Relaxed crystal structures

TbCo3B2 (P6/mmm), relaxed in r2SCAN+rVV10:
{"group": "P6/mmm", "cell": {"a": 5.023, "c": 2.93}, "sites": [["Tb", "1a", 0, 0, 0], ["B", "2c", "1/3", "2/3", 0], ["Co", "3g", 0.5, 0, 0.5]]}

TbRh3B2 (P6/mmm), relaxed in r2SCAN+rVV10:
{"group": "P6/mmm", "cell": {"a": 5.374, "c": 3.113}, "sites": [["Tb", "1a", 0, 0, 0], ["Rh", "3g", 0.5, 0, 0.5], ["B", "2c", "1/3", "2/3", 0]]}

TbOs4B4 (P42/n), relaxed in r2SCAN+rVV10:
{"group": "P4_2/n", "origin": 2, "cell": {"a": 7.502, "c": 3.991}, "sites": [["Tb", "2b", 0.25, 0.25, 0.75], ["Os", "8g", 0.6044, 0.1421, 0.1352], ["B", "8g", 0.5865, 0.031, 0.6377]]}

TbIr4B4 (P42/n), relaxed in r2SCAN+rVV10:
{"group": "P4_2/n", "origin": 2, "cell": {"a": 7.581, "c": 3.956}, "sites": [["Tb", "2b", 0.25, 0.25, 0.75], ["Ir", "8g", 0.5901, 0.1406, 0.1378], ["B", "8g", 0.5929, 0.0272, 0.6397]]}

Tb5S7 (C2/m), relaxed in r2SCAN+rVV10:
{"group": "C2/m", "cell": {"a": 12.839, "b": 3.808, "c": 11.582, "beta": 104.75}, "sites": [["Tb", "4i", 0.3006, 0, 0.1887], ["Tb", "4i", 0.1121, 0, 0.4214], ["Tb", "2a", 0, 0, 0], ["S", "4i", 0.3406, 0, 0.9488], ["S", "4i", 0.2591, 0, 0.6481], ["S", "4i", 0.9589, 0, 0.2153], ["S", "2d", 0, 0.5, 0.5]]}

Tb2Sc3S7 (C2/m), relaxed in r2SCAN:
{"group": "C2/m", "cell": {"a": 12.187, "b": 3.705, "c": 11.252, "beta": 104.65}, "sites": [["Tb", "4i", 0.3025, 0, 0.1949], ["Sc", "4i", 0.1113, 0, 0.4264], ["Sc", "2a", 0, 0, 0], ["S", "4i", 0.3464, 0, 0.9513], ["S", "4i", 0.2617, 0, 0.6392], ["S", "4i", 0.9717, 0, 0.2162], ["S", "2d", 0, 0.5, 0.5]]}

Tb3ZrS6 (Pnnm), relaxed in r2SCAN:
{"group": "Pnnm", "cell": {"a": 13.581, "b": 16.478, "c": 3.777}, "sites": [["Tb", "4g", 0.0468, 0.2204, 0], ["Tb", "4g", 0.2571, 0.3964, 0], ["Tb", "4g", 0.3167, 0.1509, 0.5], ["Zr", "2b", 0, 0, 0.5], ["Zr", "2d", 0, 0.5, 0.5], ["S", "4g", 0.0194, 0.3943, 0], ["S", "4g", 0.1879, 0.521, 0.5], ["S", "4g", 0.1861, 0.2885, 0.5], ["S", "4g", 0.3961, 0.2531, 0], ["S", "4g", 0.1227, 0.1116, 0.5], ["S", "4g", 0.9069, 0.0786, 0]]}

Tb3ZrS6 (Pnnm), relaxed in r2SCAN+rVV10:
{"group": "Pnnm", "cell": {"a": 13.512, "b": 16.415, "c": 3.764}, "sites": [["Tb", "4g", 0.0475, 0.2196, 0], ["Tb", "4g", 0.2561, 0.3969, 0], ["Tb", "4g", 0.3176, 0.1512, 0.5], ["Zr", "2b", 0, 0, 0.5], ["Zr", "2d", 0, 0.5, 0.5], ["S", "4g", 0.0207, 0.3939, 0], ["S", "4g", 0.1882, 0.5213, 0.5], ["S", "4g", 0.186, 0.2882, 0.5], ["S", "4g", 0.3965, 0.2538, 0], ["S", "4g", 0.1239, 0.1108, 0.5], ["S", "4g", 0.9068, 0.0789, 0]]}

Tb3HfS6 (Pnnm), relaxed in r2SCAN+rVV10:
{"group": "Pnnm", "cell": {"a": 13.487, "b": 16.375, "c": 3.751}, "sites": [["Tb", "4g", 0.0472, 0.2198, 0], ["Tb", "4g", 0.2569, 0.397, 0], ["Tb", "4g", 0.3163, 0.1517, 0.5], ["Hf", "2b", 0, 0, 0.5], ["Hf", "2d", 0, 0.5, 0.5], ["S", "4g", 0.0197, 0.3955, 0], ["S", "4g", 0.1864, 0.5207, 0.5], ["S", "4g", 0.1855, 0.2886, 0.5], ["S", "4g", 0.3968, 0.254, 0], ["S", "4g", 0.1231, 0.1099, 0.5], ["S", "4g", 0.9086, 0.0776, 0]]}

Tb7HfS12 (Pnnm), relaxed in r2SCAN+rVV10:
{"group": "Pnnm", "cell": {"a": 13.645, "b": 16.308, "c": 3.815}, "sites": [["Tb", "4g", 0.0445, 0.2194, 0], ["Tb", "4g", 0.2548, 0.3973, 0], ["Tb", "4g", 0.3147, 0.152, 0.5], ["Hf", "2b", 0, 0, 0.5], ["Tb", "2d", 0, 0.5, 0.5], ["S", "4g", 0.0178, 0.3872, 0], ["S", "4g", 0.1957, 0.5232, 0.5], ["S", "4g", 0.1857, 0.2886, 0.5], ["S", "4g", 0.3922, 0.2567, 0], ["S", "4g", 0.1204, 0.1113, 0.5], ["S", "4g", 0.9095, 0.0766, 0]]}

Tb3HfS6 (P21/m), relaxed in r2SCAN+rVV10:
{"group": "P2_1/m", "cell": {"a": 10.466, "b": 3.818, "c": 10.148, "beta": 89.78}, "sites": [["Hf", "2e", 0.9847, 0.25, 0.3141], ["Tb", "2e", 0.4865, 0.25, 0.1886], ["Tb", "2e", 0.2984, 0.25, 0.4994], ["Tb", "2e", 0.8105, 0.25, 1.0024], ["S", "2e", 0.0425, 0.25, 0.8629], ["S", "2e", 0.5449, 0.25, 0.6248], ["S", "2e", 0.8936, 0.25, 0.5548], ["S", "2e", 0.3777, 0.25, 0.9459], ["S", "2e", 0.2163, 0.25, 0.2049], ["S", "2e", 0.7387, 0.25, 0.3001]]}

Tb3HfS6 (P21/m), relaxed in r2SCAN+rVV10:
{"group": "P2_1/m", "cell": {"a": 7.165, "b": 3.801, "c": 15.02, "beta": 88.88}, "sites": [["Tb", "2e", 0.1306, 0.25, 0.2047], ["Tb", "2e", 0.6232, 0.25, 0.3018], ["Hf", "2e", 0.7579, 0.25, 0.5407], ["Tb", "2e", 0.266, 0.25, 0.9541], ["S", "2e", 0.0168, 0.25, 0.4059], ["S", "2e", 0.5007, 0.25, 0.112], ["S", "2e", 0.156, 0.25, 0.7757], ["S", "2e", 0.6646, 0.25, 0.7078], ["S", "2e", 0.8778, 0.25, 0.9311], ["S", "2e", 0.3765, 0.25, 0.5605]]}
